Relaxed structures: P63/mmc Cd(0001) on Ia-3 Lu2O3(110)

20 cells of Cd(0001) on 2 of Lu2O3(110), with [10-10] along [001]; the film is strained by −0.8% and −2.8% in the plane and +4.2% along its normal. The learned potential PET-MAD placed the film on the substrate, for up to three pairs of terminations. DFT then relaxed up to 6 Å on each side of the interface, with the rest of the substrate held and the rest of the film rigid, and the same atoms of each slab alone.

The interface (Cd100Lu80O120), relaxed in r2SCAN+rVV10:
300
Lattice="5.9118 8.3605 0 -11.8235 8.3605 0 0 0 44.8" pbc="T T F"
O 0.826 4.126 6.915
O -2.13 12.486 6.915
O -8.106 10.649 6.998
O 0.762 10.649 6.998
O -2.43 5.718 7.137
Lu -7.642 8.573 7.145
Lu 1.225 8.573 7.145
O -5.386 14.079 7.137
O -6.493 6.754 7.155
O 2.374 6.754 7.155
Lu 1.488 2.146 7.319
Lu -1.467 10.507 7.319
Lu -4.407 6.322 7.355
Lu 4.46 6.322 7.355
O -0.664 1.874 7.506
Lu -1.201 4.028 7.497
O -9.637 8.367 7.538
O -0.769 8.367 7.538
O -3.62 10.235 7.506
Lu -4.157 12.388 7.497
Lu -7.2 5.172 8.587
Lu 1.668 5.172 8.587
O -4.957 5.049 8.897
Lu -1.661 7.018 8.916
O -3.788 7.588 8.868
O 5.08 7.588 8.868
O -6.746 9.131 8.926
O 2.121 9.131 8.926
O -7.913 13.41 8.897
Lu -4.617 15.379 8.916
Lu -7.57 11.251 9.001
Lu 1.298 11.251 9.001
O 1.997 2.998 9.196
O -2.498 3.281 9.164
O -0.438 5.22 9.153
O -0.959 11.359 9.196
O -5.454 11.641 9.164
O -3.393 13.58 9.153
Lu -1.642 1.225 9.261
Lu -4.598 9.585 9.261
O -9.585 8.261 10.516
O -0.718 8.261 10.516
O -6.9 6.208 10.594
O 1.968 6.208 10.594
Lu -4.64 6.411 10.643
Lu 4.228 6.411 10.643
O -0.435 2.232 10.789
O -3.391 10.593 10.789
Lu -1.466 4.191 10.86
O -2.509 6.129 10.936
Lu -7.395 8.357 10.875
Lu 1.472 8.357 10.875
Lu -4.421 12.552 10.86
O -5.465 14.489 10.936
Lu -10.138 10.319 11.088
Lu -1.271 10.319 11.088
O -7.888 10.516 11.095
O 0.979 10.516 11.095
O -5.194 8.432 11.2
O 3.674 8.432 11.2
Lu -10.15 7.177 12.446
Lu -1.282 7.177 12.446
O -2.507 3.132 12.522
O -4.941 5.407 12.53
O -5.463 11.492 12.522
O -7.896 13.767 12.53
O -0.449 5.082 12.607
O -3.405 13.442 12.607
Lu -1.282 1.322 12.686
Lu -7.194 5.503 12.686
Lu 1.674 5.503 12.686
Lu -4.238 9.683 12.686
O 1.985 3.361 12.765
O -8.035 7.595 12.842
O 0.832 7.595 12.842
O -0.971 11.721 12.765
Lu -4.63 3.274 12.926
O -10.991 9.131 12.85
O -2.123 9.131 12.85
Lu -7.586 11.634 12.926
O -5.079 8.356 14.176
O 3.788 8.356 14.176
Lu -1.674 4.319 14.256
O -2.252 6.504 14.261
Lu -4.63 12.679 14.256
O -5.208 14.865 14.261
O -8.164 10.13 14.411
O 0.703 10.13 14.411
Lu 1.478 2.09 14.496
Lu -4.434 6.27 14.496
Lu 4.434 6.27 14.496
Lu -1.478 10.451 14.496
O -0.704 2.41 14.581
O -3.659 10.771 14.581
O -6.615 6.037 14.731
O 2.252 6.037 14.731
Lu -7.194 8.222 14.736
Lu 1.674 8.222 14.736
O -3.788 4.185 14.816
O -6.744 12.545 14.816
Lu -1.282 0.906 16.067
O 2.123 3.41 16.143
Lu -4.238 9.267 16.067
O -0.832 11.77 16.143
O -0.832 4.946 16.151
O -10.852 9.18 16.227
O -1.985 9.18 16.227
O -3.788 13.306 16.151
Lu -1.674 7.038 16.306
Lu -7.586 11.219 16.306
Lu 1.282 11.219 16.306
Lu -4.63 15.399 16.306
O -8.419 7.459 16.386
O 0.449 7.459 16.386
Lu -7.586 5.364 16.547
Lu 1.282 5.364 16.547
O -3.927 7.134 16.462
O 4.941 7.134 16.462
O -6.361 9.409 16.471
O 2.507 9.409 16.471
O -3.659 4.094 17.797
O -6.615 12.454 17.797
O -0.971 2.046 17.882
Lu 1.282 2.229 17.877
O -3.927 10.406 17.882
Lu -1.674 10.589 17.877
O -6.361 6.411 18.032
O 2.507 6.411 18.032
Lu -1.478 4.18 18.117
Lu -7.39 8.361 18.117
Lu 1.478 8.361 18.117
Lu -4.434 12.541 18.117
O -8.419 10.31 18.202
O 0.449 10.31 18.202
O 0.704 4.267 18.436
Lu -4.238 6.132 18.357
O -1.985 6.315 18.352
O -2.252 12.627 18.436
Lu -7.194 14.492 18.357
O -4.941 14.675 18.352
Lu -4.221 3.003 19.681
O -8.435 7.312 19.75
O -1.984 9.557 19.749
Lu -7.189 11.366 19.681
O 0.444 7.306 19.761
O -6.358 9.255 19.838
O 2.514 9.267 19.839
O -10.853 9.588 19.781
Lu -1.28 1.342 19.932
Lu -7.184 5.505 19.906
Lu 1.692 5.499 19.924
Lu -4.242 9.674 19.902
O -3.924 7.535 19.994
O 4.942 7.556 19.989
O -2.101 3.45 20.108
O -5.079 4.951 20.07
Lu -1.685 7.446 20.143
O -5.07 11.777 20.074
O -8.026 13.318 20.082
Lu -4.655 15.82 20.142
O -2.093 12.512 21.401
O 0.888 4.16 21.458
Lu -7.59 8.471 21.477
Lu 1.298 8.479 21.496
O -8.172 10.648 21.467
O 0.686 10.665 21.458
O -5.22 14.326 21.648
O -2.258 5.978 21.681
Lu -1.478 10.434 21.711
Lu -4.474 6.263 21.766
Lu 4.409 6.301 21.798
O -6.64 6.57 21.793
O 2.248 6.574 21.813
Lu -10.348 10.431 21.773
O -3.649 10.204 21.935
O -0.71 1.904 21.981
Lu -4.239 12.411 21.98
Lu -1.267 4.079 22.055
O -9.697 8.342 22.096
O -0.834 8.363 22.091
Lu -1.296 13.36 23.223
O -5.026 4.914 23.318
Lu 1.733 5.006 23.257
O -3.778 7.607 23.337
O 5.148 7.694 23.298
O -6.71 9.113 23.326
O 2.189 9.193 23.282
O -7.897 13.275 23.346
Lu -1.71 7.063 23.433
Lu -4.665 15.385 23.431
Lu -7.593 11.191 23.458
Lu 1.253 11.179 23.462
O -5.441 11.547 23.496
O -2.52 3.281 23.582
O -0.331 5.466 23.632
Lu -4.699 9.503 23.622
O -0.973 11.246 23.638
O -3.376 13.696 23.594
Lu 4.157 9.541 23.667
O -9.776 11.244 23.684
Cd -4.871 6.262 25.359
Cd -7.243 8.116 25.515
Cd -4.365 12.353 25.503
Cd -1.984 10.603 25.666
Cd -6.928 13.739 25.747
Cd -2.666 4.359 25.793
Cd -9.751 9.643 25.755
Cd -0.071 5.713 26.069
Cd 0.137 8.721 26.34
Cd 2.56 7.04 26.368
Cd 5.325 8.229 26.435
Cd -0.309 2.793 26.528
Cd 2.348 4.099 26.615
Cd -7.477 5.301 26.557
Cd -2.473 7.344 26.629
Cd -4.077 15.067 26.628
Cd -4.58 9.335 26.707
Cd 2.85 9.927 26.711
Cd -7.038 10.869 26.69
Cd 0.572 11.724 26.706
Cd -2.855 11.836 28.872
Cd -1.059 4.365 29.129
Cd 4.287 6.829 29.109
Cd 1.329 2.652 29.21
Cd -8.459 6.418 29.207
Cd -0.742 7.253 29.183
Cd -5.802 7.653 29.204
Cd -10.808 8.109 29.193
Cd 1.892 8.502 29.232
Cd -6.085 4.763 29.294
Cd -3.104 8.919 29.256
Cd -8.157 9.323 29.254
Cd -0.495 10.184 29.289
Cd -5.481 10.615 29.278
Cd -7.837 12.303 29.309
Cd -1.335 1.415 29.352
Cd -3.701 3.099 29.364
Cd 1.607 5.601 29.365
Cd -3.431 5.997 29.36
Cd -5.181 13.515 29.43
Cd -0.365 2.802 32.174
Cd 2.295 4.056 32.174
Cd -2.729 4.474 32.174
Cd -0.069 5.728 32.174
Cd -5.094 6.146 32.174
Cd 2.591 6.982 32.174
Cd -2.434 7.4 32.174
Cd -7.459 7.818 32.174
Cd 5.251 8.236 32.174
Cd 0.226 8.654 32.174
Cd -4.799 9.072 32.174
Cd -9.824 9.49 32.174
Cd 2.887 9.908 32.174
Cd -2.138 10.326 32.174
Cd -7.163 10.744 32.174
Cd 0.522 11.58 32.174
Cd -4.503 11.998 32.174
Cd -1.843 13.252 32.174
Cd -6.868 13.67 32.174
Cd -4.207 14.924 32.174
Cd -1.353 1.402 35.043
Cd 1.308 2.656 35.043
Cd -3.717 3.074 35.043
Cd -1.057 4.329 35.043
Cd -6.082 4.746 35.043
Cd 1.603 5.583 35.043
Cd -3.422 6.001 35.043
Cd -8.447 6.419 35.043
Cd 4.264 6.837 35.043
Cd -0.761 7.255 35.043
Cd -5.786 7.673 35.043
Cd -10.811 8.091 35.043
Cd 1.899 8.509 35.043
Cd -3.126 8.927 35.043
Cd -8.151 9.345 35.043
Cd -0.466 10.181 35.043
Cd -5.491 10.599 35.043
Cd -2.831 11.853 35.043
Cd -7.856 12.271 35.043
Cd -5.195 13.525 35.043
Cd -0.366 2.802 37.936
Cd 2.294 4.056 37.936
Cd -2.731 4.474 37.936
Cd -0.071 5.728 37.936
Cd -5.096 6.146 37.936
Cd 2.59 6.982 37.936
Cd -2.435 7.4 37.936
Cd -7.46 7.818 37.936
Cd 5.25 8.236 37.936
Cd 0.225 8.654 37.936
Cd -4.8 9.072 37.936
Cd -9.825 9.491 37.936
Cd 2.885 9.909 37.936
Cd -2.14 10.326 37.936
Cd -7.165 10.745 37.936
Cd 0.521 11.581 37.936
Cd -4.504 11.999 37.936
Cd -1.844 13.253 37.936
Cd -6.869 13.671 37.936
Cd -4.209 14.925 37.936

The strained slab of P63/mmc Cd(0001) alone (Cd100), relaxed in r2SCAN+rVV10:
100
Lattice="5.9118 8.3605 0 -11.8235 8.3605 0 0 0 25.6" pbc="T T F"
Cd -0.369 2.799 7.033
Cd 2.29 4.055 7.026
Cd -2.736 4.471 7.016
Cd -0.074 5.725 7.032
Cd -5.099 6.145 7.029
Cd 2.588 6.979 7.027
Cd -2.437 7.398 7.038
Cd -7.463 7.815 7.035
Cd 5.247 8.234 7.019
Cd 0.223 8.65 7.022
Cd -4.802 9.07 7.024
Cd -9.828 9.487 7.029
Cd 2.883 9.906 7.036
Cd -2.144 10.324 7.035
Cd -7.17 10.74 7.015
Cd 0.517 11.577 7.037
Cd -4.508 11.996 7.032
Cd -1.846 13.249 7.02
Cd -6.872 13.668 7.033
Cd -4.211 14.921 7.03
Cd -1.361 1.403 9.919
Cd 1.301 2.656 9.919
Cd -3.725 3.077 9.917
Cd -1.064 4.33 9.908
Cd -6.089 4.748 9.921
Cd 1.595 5.584 9.915
Cd -3.428 6.002 9.916
Cd -8.455 6.421 9.912
Cd 4.256 6.838 9.912
Cd -0.769 7.257 9.926
Cd -5.794 7.673 9.916
Cd -10.82 8.092 9.915
Cd 1.891 8.51 9.914
Cd -3.135 8.93 9.914
Cd -8.158 9.347 9.913
Cd -0.473 10.181 9.914
Cd -5.5 10.601 9.917
Cd -2.837 11.855 9.915
Cd -7.864 12.273 9.914
Cd -5.202 13.526 9.921
Cd -0.368 2.79 12.807
Cd 2.292 4.044 12.807
Cd -2.733 4.462 12.807
Cd -0.073 5.716 12.807
Cd -5.098 6.134 12.807
Cd 2.588 6.97 12.807
Cd -2.437 7.388 12.807
Cd -7.462 7.806 12.807
Cd 5.248 8.224 12.807
Cd 0.223 8.642 12.807
Cd -4.802 9.06 12.807
Cd -9.827 9.478 12.807
Cd 2.883 9.896 12.807
Cd -2.142 10.314 12.807
Cd -7.167 10.732 12.807
Cd 0.519 11.568 12.807
Cd -4.506 11.986 12.807
Cd -1.846 13.24 12.807
Cd -6.871 13.658 12.807
Cd -4.211 14.912 12.807
Cd -1.356 1.39 15.676
Cd 1.304 2.644 15.676
Cd -3.721 3.062 15.676
Cd -1.06 4.316 15.676
Cd -6.085 4.734 15.676
Cd 1.6 5.571 15.676
Cd -3.425 5.989 15.676
Cd -8.45 6.407 15.676
Cd 4.26 6.825 15.676
Cd -0.765 7.243 15.676
Cd -5.79 7.661 15.676
Cd -10.815 8.079 15.676
Cd 1.895 8.497 15.676
Cd -3.13 8.915 15.676
Cd -8.155 9.333 15.676
Cd -0.469 10.169 15.676
Cd -5.494 10.587 15.676
Cd -2.834 11.841 15.676
Cd -7.859 12.259 15.676
Cd -5.199 13.513 15.676
Cd -0.369 2.79 18.569
Cd 2.291 4.044 18.569
Cd -2.734 4.462 18.569
Cd -0.074 5.716 18.569
Cd -5.099 6.134 18.569
Cd 2.586 6.97 18.569
Cd -2.439 7.388 18.569
Cd -7.464 7.806 18.569
Cd 5.247 8.224 18.569
Cd 0.222 8.642 18.569
Cd -4.803 9.06 18.569
Cd -9.828 9.479 18.569
Cd 2.882 9.896 18.569
Cd -2.143 10.315 18.569
Cd -7.168 10.732 18.569
Cd 0.517 11.569 18.569
Cd -4.508 11.987 18.569
Cd -1.848 13.241 18.569
Cd -6.872 13.659 18.569
Cd -4.212 14.913 18.569

The interface (Cd100Lu80O120), relaxed in r2SCAN+rVV10:
300
Lattice="5.9118 8.3605 0 -11.8235 8.3605 0 0 0 44.8" pbc="T T F"
Lu 1.667 4.94 7.046
O -3.636 7.742 6.975
O 5.231 7.742 6.975
O -6.857 9.109 6.973
O 2.011 9.109 6.973
Lu -1.288 13.3 7.046
O -5.064 4.956 7.051
O -0.438 5.33 7.141
O -8.02 13.316 7.051
O -3.394 13.69 7.141
Lu -7.609 11.172 7.239
Lu 1.258 11.172 7.239
O 1.951 2.932 7.315
Lu -1.708 7.018 7.259
O -1.005 11.293 7.315
Lu -4.664 15.379 7.259
O -2.59 3.157 7.366
Lu -4.771 9.493 7.419
Lu 4.097 9.493 7.419
O -5.546 11.518 7.366
Lu -4.627 6.384 8.552
Lu 4.241 6.384 8.552
O -9.61 8.266 8.583
O -0.742 8.266 8.583
O -6.918 6.172 8.713
O 1.949 6.173 8.713
Lu -1.437 4.136 8.804
Lu -4.393 12.496 8.804
O -0.464 2.188 8.868
Lu -7.423 8.334 8.887
Lu 1.444 8.334 8.887
O -3.42 10.548 8.868
O -2.495 6.112 8.982
O -5.451 14.472 8.982
O -5.255 8.445 9.244
O 3.612 8.445 9.244
Lu -10.188 10.306 9.185
Lu -1.321 10.306 9.185
O -7.92 10.463 9.228
O 0.948 10.463 9.228
Lu -1.287 7.152 10.546
Lu -4.243 15.513 10.546
O -2.499 3.146 10.594
O -4.913 5.439 10.566
O -5.455 11.506 10.594
O -7.869 13.799 10.566
O -0.446 5.077 10.687
O -3.402 13.438 10.687
Lu -1.303 1.327 10.757
O 1.973 3.367 10.847
Lu -7.19 5.506 10.779
Lu 1.678 5.506 10.779
Lu -4.259 9.687 10.757
O -0.983 11.727 10.847
O -8.06 7.6 10.93
O 0.807 7.6 10.93
O -11.003 9.106 10.944
O -2.136 9.106 10.944
Lu -4.619 3.291 10.995
Lu -7.575 11.652 10.995
Lu -1.674 4.319 12.348
O -5.079 8.356 12.268
O 3.788 8.356 12.268
Lu -4.63 12.679 12.348
O -2.252 6.504 12.353
O -5.208 14.865 12.353
O -8.164 10.13 12.503
O 0.703 10.13 12.503
Lu 1.478 2.09 12.588
Lu -4.434 6.27 12.588
Lu 4.434 6.27 12.588
Lu -1.478 10.451 12.588
O -0.704 2.41 12.673
O -3.659 10.771 12.673
O -6.615 6.037 12.823
O 2.252 6.037 12.823
Lu -7.194 8.222 12.828
Lu 1.674 8.222 12.828
O -3.788 4.185 12.908
O -6.744 12.545 12.908
Lu -1.282 0.906 14.158
O 2.123 3.41 14.234
O -0.832 4.946 14.242
Lu -4.238 9.267 14.158
O -0.832 11.77 14.234
O -3.788 13.306 14.242
O -10.852 9.18 14.319
O -1.985 9.18 14.319
Lu -1.674 7.038 14.398
Lu -7.586 11.219 14.398
Lu 1.282 11.219 14.398
Lu -4.63 15.399 14.398
O -8.419 7.459 14.477
O 0.449 7.459 14.477
Lu -7.586 5.364 14.638
Lu 1.282 5.364 14.638
O -3.927 7.134 14.554
O 4.941 7.134 14.554
O -6.361 9.409 14.562
O 2.507 9.409 14.562
O -3.659 4.094 15.888
O -6.615 12.454 15.888
O -0.971 2.046 15.973
Lu 1.282 2.229 15.968
O -3.927 10.406 15.973
Lu -1.674 10.589 15.968
O -6.361 6.411 16.123
O 2.507 6.411 16.123
Lu -1.478 4.18 16.208
Lu -7.39 8.361 16.208
Lu 1.478 8.361 16.208
Lu -4.434 12.541 16.208
O -8.419 10.31 16.293
O 0.449 10.31 16.293
Lu -4.238 6.132 16.448
O -1.985 6.315 16.443
Lu -7.194 14.492 16.448
O -4.941 14.675 16.443
O 0.704 4.267 16.528
O -2.252 12.627 16.528
Lu -4.238 2.997 17.778
Lu -7.194 11.357 17.778
O -8.419 7.312 17.854
O 0.449 7.312 17.854
O -6.361 9.262 17.939
O 2.507 9.262 17.939
O -10.852 9.587 17.862
O -1.985 9.587 17.862
Lu -1.282 1.322 18.018
Lu -7.194 5.503 18.018
Lu 1.674 5.503 18.018
Lu -4.238 9.683 18.018
O -3.927 7.541 18.097
O 4.941 7.541 18.097
O -2.123 3.414 18.174
O -5.079 4.951 18.182
O -5.079 11.775 18.174
O -8.035 13.311 18.182
Lu -10.542 7.454 18.258
Lu -1.674 7.454 18.258
O 0.834 4.176 19.504
O -2.134 12.548 19.509
Lu -7.602 8.504 19.589
Lu 1.273 8.503 19.576
O -8.166 10.68 19.592
O 0.696 10.682 19.572
O -2.248 5.952 19.751
Lu -4.431 6.277 19.811
Lu -10.342 10.437 19.822
Lu -1.482 10.451 19.814
O -5.212 14.309 19.767
Lu -7.384 14.632 19.825
O -6.612 6.602 19.896
O 2.255 6.599 19.897
Lu -1.264 4.04 20.042
Lu -4.23 12.4 20.047
O -0.705 1.854 20.062
O -0.842 8.366 20.145
O -3.66 10.22 20.058
O -9.723 8.344 20.156
Lu -7.168 5.121 21.405
Lu 1.696 5.104 21.395
O -4.945 5.019 21.518
O -3.803 7.583 21.478
O 5.061 7.574 21.528
O -6.751 9.139 21.482
O 2.131 9.155 21.454
O -7.917 13.377 21.543
Lu 1.305 11.259 21.603
O -2.47 3.294 21.737
Lu -1.687 7.04 21.679
Lu -7.583 11.235 21.667
O -5.431 11.63 21.744
Lu -4.647 15.381 21.733
O 1.994 2.959 21.765
O -0.436 5.23 21.794
O -0.944 11.336 21.755
O -3.4 13.569 21.828
Lu -1.64 1.202 21.936
Lu -4.61 9.542 21.921
O 1.973 6.309 23.148
Lu -4.644 6.468 23.15
O -9.578 8.327 23.071
O -0.738 8.358 23.096
O -6.841 6.28 23.162
Lu 4.188 6.467 23.171
O -0.389 2.294 23.314
Lu -1.416 4.204 23.325
Lu 1.482 8.4 23.34
O -3.32 10.608 23.297
Lu -4.373 12.509 23.329
O -2.587 5.966 23.411
Lu -7.387 8.385 23.384
O -5.62 14.211 23.481
Lu -10.094 10.261 23.558
Lu -1.218 10.325 23.564
O -7.958 10.488 23.63
O 0.959 10.529 23.581
O -5.231 8.452 23.707
O 3.598 8.479 23.722
Cd -1.548 7.268 25.336
Cd 1.07 5.802 25.438
Cd -1.833 1.588 25.513
Cd -6.729 5.103 25.468
Cd -3.829 9.182 25.481
Cd 1.459 11.495 25.637
Cd -5.724 13.99 25.939
Cd -8.972 6.804 26.337
Cd -8.364 12.673 26.254
Cd -5.951 10.995 26.371
Cd -3.288 12.212 26.429
Cd 0.758 3.093 26.474
Cd -1.804 4.421 26.517
Cd -4.099 6.131 26.501
Cd -11.363 8.502 26.524
Cd -8.629 9.742 26.478
Cd 3.661 7.218 26.564
Cd -6.298 7.986 26.592
Cd 1.069 8.521 26.615
Cd -1.221 10.226 26.693
Cd 2.393 10.363 28.686
Cd -0.871 3.211 29.132
Cd 1.778 4.504 29.126
Cd -0.562 6.176 29.055
Cd -7.685 11.165 29.064
Cd -2.327 13.67 29.078
Cd -4.729 15.309 29.132
Cd -3.215 4.902 29.196
Cd -5.6 6.542 29.218
Cd -2.921 7.838 29.19
Cd -5.293 9.484 29.172
Cd -2.676 10.763 29.182
Cd 0.044 12.011 29.219
Cd -5.024 12.421 29.209
Cd 2.082 7.398 29.301
Cd 4.708 8.678 29.257
Cd -0.265 9.097 29.334
Cd -10.344 9.907 29.28
Cd -7.376 14.071 29.279
Cd -7.987 8.221 29.354
Cd -1.866 1.822 32.108
Cd 0.794 3.076 32.108
Cd -4.231 3.494 32.108
Cd -1.571 4.748 32.108
Cd -6.596 5.166 32.108
Cd 1.09 6.002 32.108
Cd -3.935 6.42 32.108
Cd -8.96 6.838 32.108
Cd 3.75 7.256 32.108
Cd -1.275 7.674 32.108
Cd -6.3 8.092 32.108
Cd -11.325 8.511 32.108
Cd 1.385 8.928 32.108
Cd -3.64 9.347 32.108
Cd -8.665 9.764 32.108
Cd -0.98 10.601 32.108
Cd -6.005 11.019 32.108
Cd -3.344 12.273 32.108
Cd -8.369 12.691 32.108
Cd -5.709 13.945 32.108
Cd -0.876 3.22 34.977
Cd 1.784 4.474 34.977
Cd -3.241 4.892 34.977
Cd -0.581 6.146 34.977
Cd -5.606 6.564 34.977
Cd 2.08 7.4 34.977
Cd -2.945 7.818 34.977
Cd -7.97 8.236 34.977
Cd 4.74 8.654 34.977
Cd -0.285 9.072 34.977
Cd -5.31 9.49 34.977
Cd -10.335 9.908 34.977
Cd 2.375 10.326 34.977
Cd -2.65 10.744 34.977
Cd -7.675 11.162 34.977
Cd 0.01 11.998 34.977
Cd -5.015 12.416 34.977
Cd -2.354 13.671 34.977
Cd -7.379 14.088 34.977
Cd -4.719 15.343 34.977
Cd -1.867 1.823 37.87
Cd 0.793 3.077 37.87
Cd -4.232 3.495 37.87
Cd -1.572 4.749 37.87
Cd -6.597 5.167 37.87
Cd 1.089 6.003 37.87
Cd -3.936 6.421 37.87
Cd -8.961 6.84 37.87
Cd 3.749 7.257 37.87
Cd -1.276 7.676 37.87
Cd -6.301 8.094 37.87
Cd -11.326 8.512 37.87
Cd 1.384 8.93 37.87
Cd -3.641 9.348 37.87
Cd -8.666 9.766 37.87
Cd -0.98 10.602 37.87
Cd -6.005 11.02 37.87
Cd -3.345 12.274 37.87
Cd -8.37 12.692 37.87
Cd -5.71 13.946 37.87
